Relaxed structures: Fm-3m ScSb(100) on Fm-3m Cu(100)

5 cells of ScSb(100) on 13 of Cu(100), with [031] along [015]; the film is strained by −2.0% and −2.0% in the plane and +0.9% along its normal. The learned potential PET-MAD placed the film on the substrate, for up to three pairs of terminations. DFT then relaxed up to 6 Å on each side of the interface, with the rest of the substrate held and the rest of the film rigid, and the same atoms of each slab alone.

The interface (91 Cu, 20 Sb and 20 Sc atoms), relaxed in r2SCAN+rVV10:
131
Lattice="-7.5718 -5.0479 0 5.0479 -7.5718 0 0 0 35.84" pbc="T T F"
Cu -2.524 -10.097 6.979
Cu 0 -10.097 6.979
Cu -5.048 -7.573 6.979
Cu -2.524 -7.573 6.979
Cu 0 -7.573 6.979
Cu 2.524 -7.573 6.979
Cu -5.048 -5.049 6.979
Cu -2.524 -5.049 6.979
Cu 0 -5.049 6.979
Cu 2.524 -5.049 6.979
Cu -2.524 -2.525 6.979
Cu 0 -2.525 6.979
Cu 0 -0.001 6.979
Cu -1.263 -11.359 8.697
Cu -3.787 -8.835 8.697
Cu -1.263 -8.835 8.697
Cu 1.261 -8.835 8.697
Cu -6.31 -6.311 8.697
Cu -3.787 -6.311 8.697
Cu -1.263 -6.311 8.697
Cu 1.261 -6.311 8.697
Cu 3.785 -6.311 8.697
Cu -3.787 -3.787 8.697
Cu -1.263 -3.787 8.697
Cu 1.261 -3.787 8.697
Cu -1.263 -1.263 8.697
Cu -2.523 -10.095 10.474
Cu 0.001 -10.095 10.474
Cu -5.047 -7.571 10.474
Cu -2.523 -7.571 10.474
Cu 0.001 -7.571 10.474
Cu 2.525 -7.571 10.474
Cu -7.571 -5.047 10.474
Cu -5.047 -5.047 10.474
Cu -2.523 -5.047 10.474
Cu 0.001 -5.047 10.474
Cu 2.525 -5.047 10.474
Cu -2.523 -2.523 10.474
Cu 0.001 -2.523 10.474
Cu -1.262 -11.358 12.228
Cu -3.786 -8.834 12.228
Cu -1.262 -8.834 12.228
Cu 1.262 -8.834 12.228
Cu -6.31 -6.31 12.228
Cu -3.786 -6.31 12.228
Cu -1.262 -6.31 12.228
Cu 1.262 -6.31 12.228
Cu 3.786 -6.31 12.228
Cu -3.786 -3.786 12.228
Cu -1.262 -3.786 12.228
Cu 1.262 -3.786 12.228
Cu -1.262 -1.262 12.228
Cu -2.514 -10.072 14.003
Cu 0.014 -10.079 13.989
Cu -5.033 -7.587 13.99
Cu -2.506 -7.564 14.02
Cu -0.006 -7.555 14.022
Cu 2.499 -7.56 14.005
Cu 5.045 -7.572 13.971
Cu -5.024 -5.06 14.002
Cu -2.513 -5.065 14.018
Cu -0.015 -5.058 14.021
Cu 2.506 -5.037 13.991
Cu -2.535 -2.54 13.992
Cu -0.013 -2.55 14.004
Cu -1.223 -11.344 15.697
Cu -6.3 -6.35 15.698
Cu 3.769 -6.27 15.704
Cu -1.303 -1.274 15.706
Cu -3.772 -8.821 15.775
Cu -1.232 -8.818 15.831
Cu 1.248 -8.819 15.779
Cu -3.768 -6.338 15.824
Cu -1.257 -6.31 15.849
Cu 1.245 -6.283 15.845
Cu -3.766 -3.806 15.773
Cu -1.287 -3.806 15.838
Cu 1.242 -3.806 15.778
Cu -2.521 -12.614 17.284
Cu -2.448 -10.173 17.515
Cu 0.029 -10.165 17.541
Cu -5.106 -7.596 17.535
Cu 2.61 -7.498 17.528
Cu -5.129 -5.124 17.506
Cu -0.075 -2.433 17.519
Cu -2.549 -7.66 17.64
Cu 2.583 -5.015 17.56
Cu -2.552 -2.478 17.55
Cu 0.09 -7.605 17.661
Cu -2.612 -5.039 17.655
Cu 0.017 -4.96 17.676
Sb -1.267 -6.362 19.647
Sb 2.226 -8.491 19.849
Sb 0.861 -2.901 19.841
Sb -3.377 -9.878 19.867
Sb -4.75 -4.253 19.862
Sc 0.006 -0.077 19.915
Sc -0.619 -9.136 20.039
Sc -4.029 -7.028 20.039
Sc 1.508 -5.735 20.045
Sc -1.912 -3.597 20.044
Sc -3.284 -9.916 22.839
Sc 2.276 -8.402 22.836
Sc -1.262 -6.378 22.838
Sc -4.798 -4.355 22.837
Sc 0.762 -2.842 22.834
Sb -0.515 -9.148 22.908
Sb -4.033 -7.126 22.908
Sb 1.51 -5.632 22.911
Sb -2.008 -3.606 22.91
Sb 0.002 -0.071 22.859
Sb -3.281 -9.912 25.763
Sb 2.272 -8.398 25.763
Sb -1.262 -6.379 25.763
Sb -4.795 -4.359 25.763
Sb 0.758 -2.845 25.763
Sc -0.503 -9.157 25.861
Sc -4.036 -7.138 25.861
Sc 1.516 -5.623 25.861
Sc -2.017 -3.604 25.861
Sc 0.002 -0.07 25.861
Sc -3.282 -9.908 28.605
Sc 2.271 -8.394 28.605
Sc -1.263 -6.375 28.605
Sc -4.797 -4.356 28.605
Sc 0.756 -2.841 28.605
Sb -0.505 -9.152 28.945
Sb -4.038 -7.133 28.945
Sb 1.515 -5.619 28.945
Sb -2.019 -3.6 28.945
Sb 0 -0.066 28.945

The strained slab of Fm-3m ScSb(100) alone (20 Sb and 20 Sc atoms), relaxed in r2SCAN+rVV10:
40
Lattice="-7.5718 -5.0479 0 5.0479 -7.5718 0 0 0 22.4" pbc="T T F"
Sb -3.281 -9.915 6.63
Sb 2.272 -8.4 6.63
Sb -1.262 -6.381 6.63
Sb -4.795 -4.362 6.63
Sb 0.757 -2.848 6.63
Sc -0.504 -9.158 6.923
Sc -4.038 -7.138 6.923
Sc 1.515 -5.624 6.923
Sc -2.019 -3.605 6.923
Sc 0 -0.071 6.923
Sc -3.28 -9.918 9.653
Sc 2.272 -8.404 9.653
Sc -1.261 -6.385 9.653
Sc -4.795 -4.366 9.653
Sc 0.758 -2.851 9.653
Sb -0.504 -9.161 9.787
Sb -4.037 -7.142 9.787
Sb 1.515 -5.628 9.787
Sb -2.018 -3.608 9.787
Sb 0.001 -0.075 9.787
Sb -3.279 -9.924 12.63
Sb 2.273 -8.41 12.63
Sb -1.26 -6.391 12.63
Sb -4.794 -4.372 12.63
Sb 0.759 -2.857 12.63
Sc -0.501 -9.169 12.729
Sc -4.035 -7.15 12.729
Sc 1.518 -5.635 12.729
Sc -2.016 -3.616 12.729
Sc 0.003 -0.083 12.729
Sc -3.281 -9.921 15.473
Sc 2.272 -8.406 15.473
Sc -1.262 -6.387 15.473
Sc -4.795 -4.368 15.473
Sc 0.757 -2.854 15.473
Sb -0.503 -9.165 15.813
Sb -4.037 -7.146 15.813
Sb 1.516 -5.631 15.813
Sb -2.018 -3.612 15.813
Sb 0.002 -0.079 15.813
